Relaxed structures: I-42d SiO2(101) on P63mc CdSe(10-10)

6 cells of SiO2(101) on 4 of CdSe(10-10), with [10-1] along [1-210]; the film is strained by −1.4% and −3.8% in the plane and −0.1% along its normal. The learned potential PET-MAD placed the film on the substrate, for up to three pairs of terminations. DFT then relaxed up to 6 Å on each side of the interface, with the rest of the substrate held and the rest of the film rigid, and the same atoms of each slab alone.

The interface (48 Cd, 120 O, 48 Se and 60 Si atoms), relaxed in r2SCAN+rVV10:
276
Lattice="8.6569 0 0 0 14.0974 0 0 0 56" pbc="T T F"
Se 2.163 4.154 7.233
Se 6.492 4.154 7.233
Se 2.163 11.203 7.233
Se 6.492 11.203 7.233
Cd 2.167 6.536 8.07
Cd 6.496 6.536 8.07
Cd 2.167 13.584 8.07
Cd 6.496 13.584 8.07
Cd 0 3.524 8.582
Cd 4.329 3.524 8.582
Cd 0 10.572 8.582
Cd 4.329 10.572 8.582
Se 0.001 0.805 8.701
Se 4.329 0.805 8.701
Se 0.001 7.853 8.701
Se 4.329 7.853 8.701
Se -0.001 4.354 11.135
Se 4.328 4.354 11.135
Se -0.001 11.402 11.135
Se 4.328 11.402 11.135
Cd 0.001 7.003 11.221
Cd 4.329 7.003 11.221
Cd 0.001 14.052 11.221
Cd 4.329 14.052 11.221
Se 2.164 0.87 12.413
Se 6.493 0.87 12.413
Cd 2.164 3.523 12.413
Cd 6.493 3.523 12.413
Se 2.164 7.919 12.413
Se 6.493 7.919 12.413
Cd 2.164 10.571 12.413
Cd 6.493 10.571 12.413
Se 2.164 4.394 14.912
Se 6.493 4.394 14.912
Cd 2.164 7.047 14.912
Cd 6.493 7.047 14.912
Se 2.164 11.443 14.912
Se 6.493 11.443 14.912
Cd 2.164 14.096 14.912
Cd 6.493 14.096 14.912
Se 0 0.87 16.162
Se 4.329 0.87 16.162
Cd 0 3.523 16.162
Cd 4.329 3.523 16.162
Se 0 7.919 16.162
Se 4.329 7.919 16.162
Cd 0 10.571 16.162
Cd 4.329 10.571 16.162
Se 0 4.394 18.661
Se 4.329 4.394 18.661
Cd 0 7.047 18.661
Cd 4.329 7.047 18.661
Se 0 11.443 18.661
Se 4.329 11.443 18.661
Cd 0 14.096 18.661
Cd 4.329 14.096 18.661
Se 2.164 0.87 19.91
Se 6.493 0.87 19.91
Cd 2.164 3.523 19.91
Cd 6.493 3.523 19.91
Se 2.164 7.919 19.91
Se 6.493 7.919 19.91
Cd 2.164 10.571 19.91
Cd 6.493 10.571 19.91
Se 2.164 4.394 22.409
Se 6.493 4.394 22.409
Cd 2.164 7.047 22.409
Cd 6.493 7.047 22.409
Se 2.164 11.443 22.409
Se 6.493 11.443 22.409
Cd 2.164 14.096 22.409
Cd 6.493 14.096 22.409
Cd 0.007 10.249 23.334
Cd 4.323 10.413 23.431
Cd 0 3.549 23.637
Se 4.341 0.901 23.72
Cd 4.331 3.565 23.666
Se 4.3 7.819 23.707
Se 8.647 0.887 23.755
Se 0.013 7.713 23.839
Se 0.1 11.509 25.684
Se 4.152 11.563 25.795
Se 0.211 4.348 26.143
Cd 4.46 0.053 26.217
Se 4.263 4.32 26.204
Cd 4.42 6.949 26.25
Cd 8.504 14.068 26.247
Cd 6.465 10.587 26.422
Cd 2.104 10.32 26.678
Cd 8.38 6.858 26.875
Se 6.302 8.278 27.34
Cd 6.567 4.044 27.393
Se 2.165 0.564 27.564
Cd 2.137 3.431 27.754
Se 2.249 8.046 27.845
Se 6.477 14.051 27.98
O 6.568 11.89 28.212
O 6.591 2.025 28.385
O 7.089 5.754 28.656
Si 2.53 0.054 29.802
Si 6.856 11.671 29.784
Si 2.562 9.083 29.925
O 3.676 10.259 29.931
Si 6.847 2.247 29.977
Si 2.475 4.435 30.011
O 3.655 5.567 30.003
Si 6.943 6.6 29.999
O 3.76 1.046 30.089
O 8.056 3.309 30.091
O 8.092 7.756 30.061
O 8.13 12.604 30.159
O 7.229 10.19 30.319
O 2.946 12.675 30.304
O 5.525 7.295 30.416
O 1.147 9.707 30.37
O 1.172 0.476 30.56
O 1.149 5.155 30.649
O 5.515 12.111 30.596
O 5.518 2.876 30.664
O 7.246 0.921 30.812
Si 8.342 9.139 30.83
Si 4.023 11.572 30.845
O 3.014 7.942 30.948
Si 4.122 6.755 30.983
Si 8.411 13.925 31.02
Si 4.105 2.242 31.122
Si 8.414 4.496 31.132
O 2.945 3.348 31.152
O 7.259 5.605 31.258
O 8.35 8.886 32.437
O 3.926 11.214 32.433
O 4.166 6.304 32.534
O 8.456 13.445 32.549
O 4.173 1.586 32.585
O 8.525 3.86 32.606
Si 4.213 2.249 34.049
Si 8.54 4.589 34.039
Si 4.21 6.937 34.017
Si 8.529 9.301 33.994
Si 4.191 11.647 33.988
Si 8.543 14.007 34.046
O 1.009 1.056 34.066
O 5.322 3.411 34.058
O 0.983 5.765 34.052
O 5.313 8.114 34.05
O 1.001 10.45 34.062
O 5.322 12.796 34.055
O 7.133 0.498 34.544
O 2.804 2.848 34.544
O 7.133 5.197 34.544
O 2.804 7.547 34.544
O 7.133 9.896 34.544
O 2.804 12.246 34.544
O 4.618 1.063 35.037
O 0.289 3.413 35.037
O 4.618 5.762 35.037
O 0.289 8.112 35.037
O 4.618 10.461 35.037
O 0.289 12.811 35.037
Si 1.399 2.249 35.066
Si 5.728 4.599 35.066
Si 1.399 6.948 35.066
Si 5.728 9.298 35.066
Si 1.399 11.647 35.066
Si 5.728 13.997 35.066
O 1.466 1.68 36.575
O 5.795 4.03 36.575
O 1.466 6.379 36.575
O 5.795 8.729 36.575
O 1.466 11.079 36.575
O 5.795 13.428 36.575
O 6.97 1.062 38.116
Si 1.532 2.249 38.084
O 2.642 3.411 38.116
Si 5.86 4.598 38.084
O 6.97 5.761 38.116
Si 1.532 6.948 38.084
O 2.642 8.11 38.116
Si 5.86 9.297 38.084
O 6.97 10.46 38.116
Si 1.532 11.647 38.084
O 2.642 12.809 38.116
Si 5.86 13.996 38.084
O 4.454 0.498 38.601
O 0.125 2.848 38.601
O 4.454 5.197 38.601
O 0.125 7.547 38.601
O 4.454 9.896 38.601
O 0.125 12.246 38.601
O 1.939 1.063 39.094
Si 7.377 2.249 39.123
O 6.267 3.413 39.094
Si 3.049 4.599 39.123
O 1.939 5.762 39.094
Si 7.377 6.948 39.123
O 6.267 8.112 39.094
Si 3.049 9.298 39.123
O 1.939 10.461 39.094
Si 7.377 11.647 39.123
O 6.267 12.811 39.094
Si 3.049 13.997 39.123
O 7.444 1.68 40.632
O 3.116 4.03 40.632
O 7.444 6.379 40.632
O 3.116 8.729 40.632
O 7.444 11.079 40.632
O 3.116 13.428 40.632
Si 7.51 2.249 42.141
Si 3.181 4.598 42.141
Si 7.51 6.948 42.141
Si 3.181 9.297 42.141
Si 7.51 11.647 42.141
Si 3.181 13.996 42.141
O 4.291 1.062 42.173
O 8.62 3.411 42.173
O 4.291 5.761 42.173
O 8.62 8.11 42.173
O 4.291 10.46 42.173
O 8.62 12.809 42.173
O 1.774 0.498 42.657
O 6.103 2.848 42.657
O 1.774 5.197 42.657
O 6.103 7.547 42.657
O 1.774 9.896 42.657
O 6.103 12.246 42.657
O 7.917 1.063 43.15
Si 4.698 2.249 43.179
O 3.588 3.413 43.15
Si 0.37 4.599 43.179
O 7.917 5.762 43.15
Si 4.698 6.948 43.179
O 3.588 8.112 43.15
Si 0.37 9.298 43.179
O 7.917 10.461 43.15
Si 4.698 11.647 43.179
O 3.588 12.811 43.15
Si 0.37 13.997 43.179
O 4.774 1.706 44.694
O 0.49 4.066 44.726
O 4.774 6.405 44.694
O 0.49 8.765 44.726
O 4.774 11.104 44.694
O 0.49 13.464 44.726
Si 0.322 0.153 46.143
O 1.476 1.322 46.074
Si 0.322 4.852 46.143
O 1.476 6.021 46.074
Si 0.322 9.552 46.143
O 1.476 10.72 46.074
Si 4.962 2.289 46.194
O 5.975 3.51 46.212
Si 4.962 6.988 46.194
O 5.975 8.209 46.212
Si 4.962 11.687 46.194
O 5.975 12.908 46.212
O 7.599 0.742 46.566
Si 1.969 2.701 46.595
O 3.484 3.004 46.6
O 7.599 5.441 46.566
Si 1.969 7.4 46.595
O 3.484 7.703 46.6
O 7.599 10.14 46.566
Si 1.969 12.099 46.595
O 3.484 12.402 46.6
O 5.141 1.089 47.223
O 0.971 3.753 47.193
O 5.141 5.788 47.223
O 0.971 8.452 47.193
O 5.141 10.488 47.223
O 0.971 13.151 47.193
Si 6.332 4.652 47.384
Si 6.332 9.351 47.384
Si 6.332 14.05 47.384
O 6.692 4.095 48.765
O 6.692 8.794 48.765
O 6.692 13.493 48.765

The strained slab of I-42d SiO2(101) alone (120 O and 60 Si atoms), relaxed in r2SCAN+rVV10:
180
Lattice="8.6569 0 0 0 14.0974 0 0 0 33.6" pbc="T T F"
O 6.453 2.825 7.507
O 6.45 7.517 7.497
O 6.449 12.222 7.499
O 4.069 1.887 8.393
O 4.071 6.577 8.387
O 4.065 11.287 8.389
O 8.161 0.738 8.476
O 8.16 5.439 8.481
O 8.154 10.135 8.473
Si 7.601 2.241 8.562
O 0.337 3.071 8.581
Si 7.598 6.942 8.557
O 0.335 7.772 8.577
Si 7.596 11.64 8.556
O 0.334 12.467 8.578
Si 5.317 2.877 8.728
Si 5.312 7.577 8.716
Si 5.313 12.278 8.72
O 4.633 8.939 9.232
O 4.643 13.641 9.243
O 2.066 0.296 9.336
O 4.645 4.239 9.256
Si 0.522 4.496 9.316
O 2.067 4.996 9.339
Si 0.517 9.197 9.312
O 2.06 9.704 9.335
Si 0.521 13.892 9.313
Si 3.614 0.77 9.479
Si 3.616 5.467 9.481
Si 3.611 10.17 9.476
O 6.484 2.346 9.795
O 6.48 7.058 9.787
O 6.48 11.749 9.787
O 8.577 4.204 10.792
O 8.575 8.906 10.79
O 8.578 13.602 10.791
O 3.892 1.495 10.9
O 3.893 6.199 10.898
O 3.893 10.892 10.898
Si 4.178 2.21 12.321
Si 8.545 4.611 12.345
Si 4.178 6.91 12.322
Si 8.545 9.31 12.344
Si 4.177 11.608 12.32
Si 8.545 14.009 12.345
O 1.012 1.056 12.389
O 5.276 3.397 12.355
O 1.012 5.755 12.39
O 5.277 8.096 12.355
O 1.012 10.454 12.39
O 5.276 12.795 12.355
O 7.127 0.491 12.856
O 2.798 2.841 12.856
O 7.127 5.19 12.856
O 2.798 7.54 12.856
O 7.127 9.889 12.856
O 2.798 12.239 12.856
O 4.612 1.056 13.349
O 0.283 3.406 13.349
O 4.612 5.755 13.349
O 0.283 8.105 13.349
O 4.612 10.454 13.349
O 0.283 12.804 13.349
Si 1.393 2.242 13.378
Si 5.722 4.592 13.378
Si 1.393 6.941 13.378
Si 5.722 9.291 13.378
Si 1.393 11.64 13.378
Si 5.722 13.99 13.378
O 1.46 1.673 14.887
O 5.789 4.023 14.887
O 1.46 6.373 14.887
O 5.789 8.722 14.887
O 1.46 11.072 14.887
O 5.789 13.421 14.887
O 6.965 1.055 16.428
Si 1.526 2.242 16.396
O 2.636 3.404 16.428
Si 5.854 4.591 16.396
O 6.965 5.754 16.428
Si 1.526 6.941 16.396
O 2.636 8.103 16.428
Si 5.854 9.29 16.396
O 6.965 10.453 16.428
Si 1.526 11.64 16.396
O 2.636 12.803 16.428
Si 5.854 13.989 16.396
O 4.448 0.491 16.913
O 0.119 2.841 16.913
O 4.448 5.19 16.913
O 0.119 7.54 16.913
O 4.448 9.889 16.913
O 0.119 12.239 16.913
O 1.933 1.056 17.406
Si 7.371 2.242 17.435
O 6.261 3.406 17.406
Si 3.043 4.592 17.435
O 1.933 5.755 17.406
Si 7.371 6.941 17.435
O 6.261 8.105 17.406
Si 3.043 9.291 17.435
O 1.933 10.454 17.406
Si 7.371 11.64 17.435
O 6.261 12.804 17.406
Si 3.043 13.99 17.435
O 7.438 1.673 18.944
O 3.11 4.023 18.944
O 7.438 6.373 18.944
O 3.11 8.722 18.944
O 7.438 11.072 18.944
O 3.11 13.421 18.944
O 4.285 1.055 20.485
Si 7.504 2.242 20.453
O 8.614 3.404 20.485
Si 3.175 4.591 20.453
O 4.285 5.754 20.485
Si 7.504 6.941 20.453
O 8.614 8.103 20.485
Si 3.175 9.29 20.453
O 4.285 10.453 20.485
Si 7.504 11.64 20.453
O 8.614 12.803 20.485
Si 3.175 13.989 20.453
O 1.769 0.491 20.969
O 6.097 2.841 20.969
O 1.769 5.19 20.969
O 6.097 7.54 20.969
O 1.769 9.889 20.969
O 6.097 12.239 20.969
O 7.911 1.056 21.462
Si 4.692 2.242 21.492
O 3.582 3.406 21.462
Si 0.364 4.592 21.492
O 7.911 5.755 21.462
Si 4.692 6.941 21.492
O 3.582 8.105 21.462
Si 0.364 9.291 21.492
O 7.911 10.454 21.462
Si 4.692 11.64 21.492
O 3.582 12.804 21.462
Si 0.364 13.99 21.492
O 4.768 1.699 23.006
O 0.484 4.059 23.038
O 4.768 6.398 23.006
O 0.484 8.758 23.038
O 4.768 11.097 23.006
O 0.484 13.457 23.038
O 1.47 1.315 24.386
O 1.47 6.014 24.386
O 1.47 10.713 24.386
Si 0.316 0.146 24.455
Si 4.956 2.282 24.506
O 5.969 3.503 24.524
Si 0.316 4.846 24.455
Si 4.956 6.981 24.506
O 5.969 8.202 24.524
Si 0.316 9.545 24.455
Si 4.956 11.68 24.506
O 5.969 12.901 24.524
O 7.594 0.735 24.878
Si 1.964 2.694 24.907
O 3.478 2.997 24.913
O 7.594 5.434 24.878
Si 1.964 7.393 24.907
O 3.478 7.696 24.913
O 7.594 10.134 24.878
Si 1.964 12.092 24.907
O 3.478 12.395 24.913
O 5.135 1.082 25.535
O 0.965 3.746 25.505
O 5.135 5.782 25.535
O 0.965 8.445 25.505
O 5.135 10.481 25.535
O 0.965 13.145 25.505
Si 6.326 4.645 25.697
Si 6.326 9.344 25.697
Si 6.326 14.043 25.697
O 6.686 4.088 27.077
O 6.686 8.787 27.077
O 6.686 13.486 27.077

The interface (48 Cd, 120 O, 48 Se and 60 Si atoms), relaxed in r2SCAN+rVV10:
276
Lattice="8.6569 0 0 0 14.0974 0 0 0 56" pbc="T T F"
Se 2.163 4.154 6.67
Se 6.492 4.154 6.67
Se 2.163 11.203 6.67
Se 6.492 11.203 6.67
Cd 2.167 6.536 7.507
Cd 6.496 6.536 7.507
Cd 2.167 13.584 7.507
Cd 6.496 13.584 7.507
Cd 0 3.524 8.018
Cd 4.329 3.524 8.018
Cd 0 10.572 8.018
Cd 4.329 10.572 8.018
Se 0.001 0.805 8.138
Se 4.329 0.805 8.138
Se 0.001 7.853 8.138
Se 4.329 7.853 8.138
Se -0.001 4.354 10.572
Se 4.328 4.354 10.572
Se -0.001 11.402 10.572
Se 4.328 11.402 10.572
Cd 0.001 7.003 10.657
Cd 4.329 7.003 10.657
Cd 0.001 14.052 10.657
Cd 4.329 14.052 10.657
Se 2.164 0.87 11.85
Se 6.493 0.87 11.85
Cd 2.164 3.523 11.85
Cd 6.493 3.523 11.85
Se 2.164 7.919 11.85
Se 6.493 7.919 11.85
Cd 2.164 10.571 11.85
Cd 6.493 10.571 11.85
Se 2.164 4.394 14.349
Se 6.493 4.394 14.349
Cd 2.164 7.047 14.349
Cd 6.493 7.047 14.349
Se 2.164 11.443 14.349
Se 6.493 11.443 14.349
Cd 2.164 14.096 14.349
Cd 6.493 14.096 14.349
Se 0 0.87 15.598
Se 4.329 0.87 15.598
Cd 0 3.523 15.598
Cd 4.329 3.523 15.598
Se 0 7.919 15.598
Se 4.329 7.919 15.598
Cd 0 10.571 15.598
Cd 4.329 10.571 15.598
Se 0 4.394 18.097
Se 4.329 4.394 18.097
Cd 0 7.047 18.097
Cd 4.329 7.047 18.097
Se 0 11.443 18.097
Se 4.329 11.443 18.097
Cd 0 14.096 18.097
Cd 4.329 14.096 18.097
Se 2.164 0.87 19.347
Se 6.493 0.87 19.347
Cd 2.164 3.523 19.347
Cd 6.493 3.523 19.347
Se 2.164 7.919 19.347
Se 6.493 7.919 19.347
Cd 2.164 10.571 19.347
Cd 6.493 10.571 19.347
Se 2.164 4.394 21.846
Se 6.493 4.394 21.846
Cd 2.164 7.047 21.846
Cd 6.493 7.047 21.846
Se 2.164 11.443 21.846
Se 6.493 11.443 21.846
Cd 2.164 14.096 21.846
Cd 6.493 14.096 21.846
Cd 0.006 3.435 22.965
Cd 4.332 3.508 23.061
Se 4.301 7.936 23.093
Se 0.004 7.959 23.085
Cd 0.013 10.603 23.08
Cd 4.317 10.586 23.093
Se 0.028 0.821 23.167
Se 4.331 0.843 23.18
Se 8.573 4.598 25.305
Se 4.01 4.458 25.515
Se 0.057 11.429 25.547
Cd 4.843 13.806 25.505
Cd 4.165 7.139 25.6
Cd 8.605 7.293 25.652
Se 4.245 11.299 25.668
Cd 0.164 14.052 25.709
Cd 1.819 3.49 26.566
Cd 6.493 10.266 26.586
Cd 6.295 4.673 26.651
Se 6.645 0.999 26.86
Se 6.335 7.572 26.949
Se 2.074 7.981 27.174
Cd 2.093 10.841 27.293
Se 2.175 1.029 27.363
O 6.795 13.856 28.189
O 7.033 3.959 28.431
O 7.214 10.543 28.512
O 0.336 5.848 28.75
O 0.958 3.529 29.04
Si 1.068 7.21 29.162
Si 1.283 1.963 29.294
Si 8.251 4.487 29.256
O 8.534 8.248 29.317
O 0.375 12.94 29.39
Si 1.347 11.633 29.547
Si 7.798 13.958 29.471
O 8.505 1.315 29.585
Si 7.854 9.695 29.658
O 0.483 10.468 30.28
O 2.107 7.023 30.415
O 2.366 1.907 30.481
O 2.471 11.932 30.707
O 7.747 4.713 30.794
O 6.859 13.836 30.764
O 6.792 9.397 30.85
Si 2.515 6.64 31.964
Si 2.684 1.777 32.068
O 3.757 5.617 32.137
O 3.902 0.732 32.209
O 7.906 2.634 32.2
Si 7.161 4.056 32.151
O 7.898 7.406 32.176
O 3.896 10.253 32.207
Si 2.653 11.288 32.178
O 7.998 12.054 32.205
Si 6.93 8.692 32.275
Si 6.989 13.294 32.269
O 5.576 3.838 32.391
O 1.28 5.893 32.678
O 5.477 8.19 32.746
O 1.362 1.181 32.785
O 3.086 3.168 32.789
O 2.87 7.953 32.832
O 1.383 10.525 32.831
O 5.535 12.834 32.768
Si 4.181 4.341 33.051
Si 4.109 8.947 33.128
Si 8.53 1.598 33.246
Si 8.499 6.351 33.228
O 2.957 12.521 33.168
Si 4.165 13.568 33.176
O 7.574 0.304 33.299
Si 8.558 10.978 33.256
O 7.587 5.033 33.371
O 7.561 9.716 33.365
O 8.576 2.337 34.684
O 4.248 4.686 34.684
O 8.576 7.036 34.684
O 4.248 9.385 34.684
O 8.576 11.735 34.684
O 4.248 14.085 34.684
O 1.095 0.606 36.224
Si 8.642 1.768 36.193
O 5.424 2.955 36.224
Si 4.314 4.118 36.193
O 1.095 5.305 36.224
Si 8.642 6.468 36.193
O 5.424 7.655 36.224
Si 4.314 8.817 36.193
O 1.095 10.004 36.224
Si 8.642 11.167 36.193
O 5.424 12.354 36.224
Si 4.314 13.516 36.193
O 7.235 1.169 36.709
O 2.907 3.519 36.709
O 7.235 5.869 36.709
O 2.907 8.218 36.709
O 7.235 10.568 36.709
O 2.907 12.917 36.709
O 4.72 0.604 37.202
Si 5.83 1.768 37.231
O 0.392 2.954 37.202
Si 1.502 4.117 37.231
O 4.72 5.304 37.202
Si 5.83 6.467 37.231
O 0.392 7.653 37.202
Si 1.502 8.816 37.231
O 4.72 10.003 37.202
Si 5.83 11.166 37.231
O 0.392 12.352 37.202
Si 1.502 13.516 37.231
O 5.897 2.337 38.74
O 1.569 4.686 38.74
O 5.897 7.036 38.74
O 1.569 9.385 38.74
O 5.897 11.735 38.74
O 1.569 14.085 38.74
Si 5.963 1.768 40.249
Si 1.635 4.118 40.249
Si 5.963 6.468 40.249
Si 1.635 8.817 40.249
Si 5.963 11.167 40.249
Si 1.635 13.516 40.249
O 7.073 0.606 40.281
O 2.745 2.955 40.281
O 7.073 5.305 40.281
O 2.745 7.655 40.281
O 7.073 10.004 40.281
O 2.745 12.354 40.281
O 4.556 1.169 40.766
O 0.228 3.519 40.766
O 4.556 5.869 40.766
O 0.228 8.218 40.766
O 4.556 10.568 40.766
O 0.228 12.917 40.766
O 2.041 0.604 41.259
Si 3.151 1.768 41.288
O 6.37 2.954 41.259
Si 7.48 4.117 41.288
O 2.041 5.304 41.259
Si 3.151 6.467 41.288
O 6.37 7.653 41.259
Si 7.48 8.816 41.288
O 2.041 10.003 41.259
Si 3.151 11.166 41.288
O 6.37 12.352 41.259
Si 7.48 13.516 41.288
O 3.219 2.337 42.797
O 7.547 4.686 42.797
O 3.219 7.036 42.797
O 7.547 9.385 42.797
O 3.219 11.735 42.797
O 7.547 14.085 42.797
Si 7.456 3.882 44.177
Si 7.456 8.581 44.177
Si 7.456 13.28 44.177
O 4.218 0.499 44.282
Si 3.163 1.711 44.284
O 8.476 2.647 44.266
O 4.218 5.198 44.282
Si 3.163 6.41 44.284
O 8.476 7.346 44.266
O 4.218 9.898 44.282
Si 3.163 11.11 44.284
O 8.476 12.045 44.266
O 5.986 3.314 44.471
O 5.986 8.013 44.471
O 5.986 12.712 44.471
O 1.728 1.025 44.628
O 1.728 5.725 44.628
O 1.728 10.424 44.628
Si 4.72 4.011 45.218
Si 4.72 8.71 45.218
Si 4.72 13.409 45.218
Si 0.374 1.541 45.318
Si 0.374 6.24 45.318
Si 0.374 10.939 45.318
O 7.834 0.272 45.442
O 3.565 2.883 45.355
O 7.834 4.971 45.442
O 3.565 7.582 45.355
O 7.834 9.67 45.442
O 3.565 12.281 45.355
O 5.345 0.054 46.544
O 5.345 4.753 46.544
O 5.345 9.453 46.544
O 0.649 2.027 46.775
O 0.649 6.726 46.775
O 0.649 11.426 46.775
Si 6.86 4.562 47.072
Si 6.86 9.262 47.072
Si 6.86 13.961 47.072
O 7.051 3.025 47.306
O 7.051 7.724 47.306
O 7.051 12.423 47.306
Si 8.297 2.21 48.118
Si 8.297 6.909 48.118
Si 8.297 11.608 48.118
O 7.503 0.76 48.169
O 7.503 5.459 48.169
O 7.503 10.159 48.169
O 0.284 2.843 49.341
O 0.284 7.542 49.341
O 0.284 12.241 49.341

The strained slab of I-42d SiO2(101) alone (120 O and 60 Si atoms), relaxed in r2SCAN+rVV10:
180
Lattice="8.6569 0 0 0 14.0974 0 0 0 34.56" pbc="T T F"
O 7.418 9.213 6.626
O 7.388 13.89 6.647
O 7.383 4.482 6.651
Si 7.881 0.267 7.985
Si 7.883 4.965 7.987
Si 7.889 9.671 7.982
O 8.316 1.839 8.313
O 8.325 6.537 8.304
O 8.3 11.241 8.345
O 0.656 4.291 8.695
O 0.658 8.989 8.695
O 0.655 13.689 8.687
Si 0.65 2.77 9.062
Si 0.661 7.468 9.053
Si 0.647 12.174 9.069
O 6.876 9.308 9.323
O 6.878 14.037 9.346
O 6.884 4.651 9.351
O 2.095 2.242 9.537
O 2.102 6.939 9.539
O 2.094 11.648 9.54
O 3.803 0.508 10.814
O 8.293 2.864 10.781
Si 7.04 4.078 10.793
O 3.809 5.208 10.814
O 8.29 7.556 10.78
Si 7.04 8.768 10.779
O 3.805 9.908 10.815
O 8.302 12.273 10.788
Si 7.04 13.478 10.791
Si 2.674 1.649 10.92
Si 2.68 6.347 10.922
Si 2.674 11.049 10.92
O 5.705 3.447 11.449
O 5.709 8.148 11.456
O 5.707 12.847 11.452
O 1.371 1.011 11.657
O 1.374 5.712 11.653
O 1.372 10.411 11.658
O 7.498 0.504 11.877
Si 8.593 1.664 11.933
O 3.204 2.849 11.861
Si 4.259 4.063 11.87
O 7.507 5.193 11.884
Si 8.594 6.361 11.933
O 3.204 7.55 11.863
Si 4.261 8.763 11.871
O 7.501 9.905 11.851
Si 8.594 11.064 11.931
O 3.205 12.248 11.863
Si 4.259 13.463 11.871
O 4.232 0.034 13.361
O 8.56 2.384 13.361
O 4.232 4.733 13.361
O 8.56 7.083 13.361
O 4.232 9.432 13.361
O 8.56 11.782 13.361
O 1.079 0.653 14.902
Si 8.626 1.816 14.87
O 5.407 3.003 14.902
Si 4.298 4.165 14.87
O 1.079 5.352 14.902
Si 8.626 6.515 14.87
O 5.407 7.702 14.902
Si 4.298 8.864 14.87
O 1.079 10.051 14.902
Si 8.626 11.214 14.87
O 5.407 12.401 14.902
Si 4.298 13.563 14.87
O 7.219 1.217 15.386
O 2.891 3.566 15.386
O 7.219 5.916 15.386
O 2.891 8.265 15.386
O 7.219 10.615 15.386
O 2.891 12.964 15.386
O 4.704 0.651 15.879
Si 5.814 1.815 15.908
O 0.376 3.001 15.879
Si 1.486 4.165 15.908
O 4.704 5.351 15.879
Si 5.814 6.514 15.908
O 0.376 7.7 15.879
Si 1.486 8.864 15.908
O 4.704 10.05 15.879
Si 5.814 11.213 15.908
O 0.376 12.399 15.879
Si 1.486 13.563 15.908
O 1.553 0.034 17.417
O 5.881 2.384 17.417
O 1.553 4.733 17.417
O 5.881 7.083 17.417
O 1.553 9.432 17.417
O 5.881 11.782 17.417
Si 5.947 1.816 18.926
Si 1.618 4.165 18.926
Si 5.947 6.515 18.926
Si 1.618 8.864 18.926
Si 5.947 11.214 18.926
Si 1.618 13.563 18.926
O 7.057 0.653 18.958
O 2.728 3.003 18.958
O 7.057 5.352 18.958
O 2.728 7.702 18.958
O 7.057 10.051 18.958
O 2.728 12.401 18.958
O 4.54 1.217 19.443
O 0.212 3.566 19.443
O 4.54 5.916 19.443
O 0.212 8.265 19.443
O 4.54 10.615 19.443
O 0.212 12.964 19.443
O 2.025 0.651 19.936
O 6.354 3.001 19.936
O 2.025 5.351 19.936
O 6.354 7.7 19.936
O 2.025 10.05 19.936
O 6.354 12.399 19.936
Si 3.135 1.815 19.965
Si 7.464 4.165 19.965
Si 3.135 6.514 19.965
Si 7.464 8.864 19.965
Si 3.135 11.213 19.965
Si 7.464 13.563 19.965
O 7.531 0.034 21.474
O 3.202 2.384 21.474
O 7.531 4.733 21.474
O 3.202 7.083 21.474
O 7.531 9.432 21.474
O 3.202 11.782 21.474
O 8.46 2.694 22.944
Si 7.44 3.929 22.855
O 8.46 7.393 22.944
Si 7.44 8.628 22.855
O 8.46 12.092 22.944
Si 7.44 13.327 22.855
O 4.202 0.546 22.959
Si 3.147 1.758 22.961
O 4.202 5.245 22.959
Si 3.147 6.457 22.961
O 4.202 9.945 22.959
Si 3.147 11.157 22.961
O 5.97 3.361 23.148
O 5.97 8.06 23.148
O 5.97 12.759 23.148
O 1.712 1.073 23.305
O 1.712 5.772 23.305
O 1.712 10.471 23.305
Si 4.703 4.058 23.895
Si 4.703 8.757 23.895
Si 4.703 13.456 23.895
Si 0.357 1.588 23.995
O 3.549 2.93 24.032
Si 0.357 6.287 23.995
O 3.549 7.629 24.032
Si 0.357 10.986 23.995
O 3.549 12.328 24.032
O 7.818 0.319 24.119
O 7.818 5.018 24.119
O 7.818 9.717 24.119
O 5.329 0.101 25.221
O 5.329 4.801 25.221
O 5.329 9.5 25.221
O 0.633 2.074 25.452
O 0.633 6.774 25.452
O 0.633 11.473 25.452
Si 6.844 4.609 25.749
Si 6.844 9.309 25.749
Si 6.844 14.008 25.749
O 7.035 3.072 25.983
O 7.035 7.771 25.983
O 7.035 12.471 25.983
O 7.487 0.807 26.846
Si 8.281 2.257 26.795
O 7.487 5.506 26.846
Si 8.281 6.956 26.795
O 7.487 10.206 26.846
Si 8.281 11.655 26.795
O 0.267 2.89 28.018
O 0.267 7.589 28.018
O 0.267 12.289 28.018
